Relaxed point defects in Tl2Pd3S4 (Fmmm)

Each is one defect in a periodic cell, named by the atoms that it adds and removes. Nearby atoms may have rearranged, and its site needn't be the most stable one. Unless it was free, the lattice is the bulk crystal's, which may come from another functional.

One interstitial H atom (HPd18S24Tl12, charge +1), relaxed in r2SCAN:
55
Lattice="0 10.826 0 -9.2231 0 -6.1389 -9.2231 0 6.1389" pbc="T T T"
Pd -9.201 5.412 -6.05
S -9.194 3.47 -4.633
S -9.207 7.203 -4.538
Tl -9.215 10.53 -4.365
H -9.172 2.949 -3.334
Tl -12.303 0.125 -1.785
Tl -6.113 0.056 -1.818
Tl -15.316 5.317 -1.795
Tl -3.119 5.412 -1.82
Tl -9.223 5.776 -1.72
S -15.35 1.782 -1.568
S -12.262 3.672 -1.57
S -12.298 7.223 -1.57
S -6.13 7.208 -1.564
S -9.205 9.114 -1.577
S -3.089 1.782 -1.529
S -9.186 1.882 -1.547
S -6.123 3.651 -1.532
S -15.394 9.01 -1.547
S -3.019 9.007 -1.539
Pd -9.205 0.049 -0.026
Pd -16.865 2.633 0
Pd -1.552 2.619 0.024
Pd -13.796 2.718 -0.043
Pd -4.616 2.706 0.006
Pd -10.738 2.765 -0.021
Pd -7.666 2.76 0.008
Pd -12.279 5.447 -0.029
Pd -6.132 5.441 -0.011
Pd -16.893 8.115 0.027
Pd -13.817 8.135 -0.026
Pd -4.599 8.12 -0.016
Pd -1.519 8.106 0.031
Pd -10.741 8.159 -0.044
Pd -7.674 8.157 -0.042
Pd -15.329 10.814 -0.038
Pd -3.092 10.799 -0.014
S -3.111 1.73 1.535
S -15.294 1.76 1.496
S -9.223 1.809 1.531
S -12.29 3.662 1.504
S -6.119 3.677 1.545
S -12.257 7.232 1.503
S -6.171 7.235 1.509
S -3.082 9.04 1.536
S -15.324 9.068 1.528
S -9.205 9.085 1.481
Tl -6.155 0.008 1.801
Tl -9.2 5.165 1.847
Tl -15.272 5.631 1.796
Tl -3.161 5.561 1.803
Tl -12.259 10.758 1.824
Tl -9.213 0.097 4.324
S -9.224 3.63 4.666
S -9.206 7.122 4.691

One interstitial H atom (HPd18S24Tl12, charge -1), loosely relaxed in r2SCAN:
55
Lattice="0 10.826 0 -9.2231 0 -6.1389 -9.2231 0 6.1389" pbc="T T T"
S -9.162 3.702 -4.752
S -9.163 7.114 -4.762
Tl -9.475 0.346 -4.366
Tl -9.179 5.157 -1.993
Tl -15.223 5.717 -1.784
Tl -6.16 10.785 -1.828
Tl -2.841 4.949 -1.736
Tl -12.31 10.77 -1.723
S -15.307 1.749 -1.567
S -9.239 1.813 -1.576
S -9.219 8.998 -1.555
S -15.276 9.068 -1.578
S -6.125 3.618 -1.493
S -12.294 3.651 -1.52
S -12.247 7.157 -1.508
S -6.172 7.178 -1.521
S -3.067 9.024 -1.541
S -3.149 1.707 -1.415
Pd -16.883 2.672 -0.098
Pd -16.869 8.13 -0.095
Pd -1.491 8.051 -0.09
Pd -9.238 10.824 -0.055
Pd -13.83 2.686 0.002
Pd -10.772 2.701 -0.003
Pd -7.72 2.712 0.008
Pd -12.29 5.402 0.038
Pd -6.164 5.409 0.024
Pd -13.794 8.122 0.009
Pd -10.748 8.115 0.019
Pd -7.692 8.119 0.003
Pd -4.587 8.06 -0.01
Pd -15.349 10.815 -0.014
Pd -4.684 2.64 0.131
Pd -3.084 10.715 0.097
Pd -1.717 2.649 0.279
S -9.263 1.741 1.503
S -15.414 1.781 1.502
S -6.138 7.199 1.54
S -2.993 8.849 1.521
S -15.384 9.027 1.508
S -9.227 9.116 1.521
S -12.3 3.586 1.55
S -6.25 3.654 1.585
Tl -9.263 5.74 1.574
S -12.304 7.19 1.581
Tl -3.091 4.977 1.744
S -3.459 1.471 1.82
Tl -6.128 0.039 1.867
Tl -15.281 5.489 1.892
Tl -12.284 10.761 1.908
H -7.925 3.922 3.423
S -8.958 3.644 4.305
Tl -9.256 0.088 4.413
S -9.157 7.246 4.446
Pd -9.089 5.412 5.931

One interstitial H atom (HPd18S24Tl12, atomic moments summing to 0.8 μB), relaxed in r2SCAN:
55
Lattice="0 10.826 0 -9.2231 0 -6.1389 -9.2231 0 6.1389" pbc="T T T"
S -9.125 3.691 -4.672
S -9.204 7.11 -4.734
Tl -9.304 0.187 -4.334
Tl -9.196 5.175 -1.903
Tl -2.98 5.075 -1.808
Tl -15.226 5.697 -1.776
Tl -6.149 10.724 -1.822
Tl -12.297 10.803 -1.755
S -15.338 1.734 -1.564
S -9.236 1.793 -1.57
S -15.315 9.052 -1.571
S -12.309 3.649 -1.535
S -6.118 3.607 -1.501
S -12.251 7.186 -1.512
S -6.159 7.17 -1.515
S -9.208 8.996 -1.54
S -3.085 9.042 -1.539
S -3.104 1.756 -1.443
Pd -16.911 2.651 -0.071
Pd -16.896 8.103 -0.079
Pd -1.51 8.074 -0.075
Pd -13.851 2.691 -0.015
Pd -10.777 2.697 -0.011
Pd -7.709 2.704 0.003
Pd -12.295 5.408 0.019
Pd -6.152 5.396 0.026
Pd -13.809 8.124 0.001
Pd -10.747 8.125 0.021
Pd -7.679 8.111 0.012
Pd -4.588 8.066 0.001
Pd -15.362 10.804 -0.013
Pd -9.221 10.821 -0.033
Pd -4.655 2.652 0.091
Pd -3.091 10.765 0.067
Pd -1.603 2.628 0.246
S -15.414 1.774 1.5
S -9.257 1.757 1.502
S -12.316 3.595 1.528
S -6.128 7.185 1.549
S -3.009 8.924 1.521
S -15.401 9.01 1.51
S -9.209 9.101 1.539
S -6.218 3.628 1.572
Tl -9.278 5.729 1.592
S -12.311 7.195 1.568
S -3.251 1.629 1.705
Tl -6.132 0.022 1.802
Tl -3.079 5.179 1.752
Tl -15.313 5.486 1.875
Tl -12.302 10.751 1.869
H -7.995 3.866 3.481
S -9.025 3.624 4.357
Tl -9.253 10.779 4.376
S -9.193 7.2 4.482
Pd -9.139 5.388 5.984
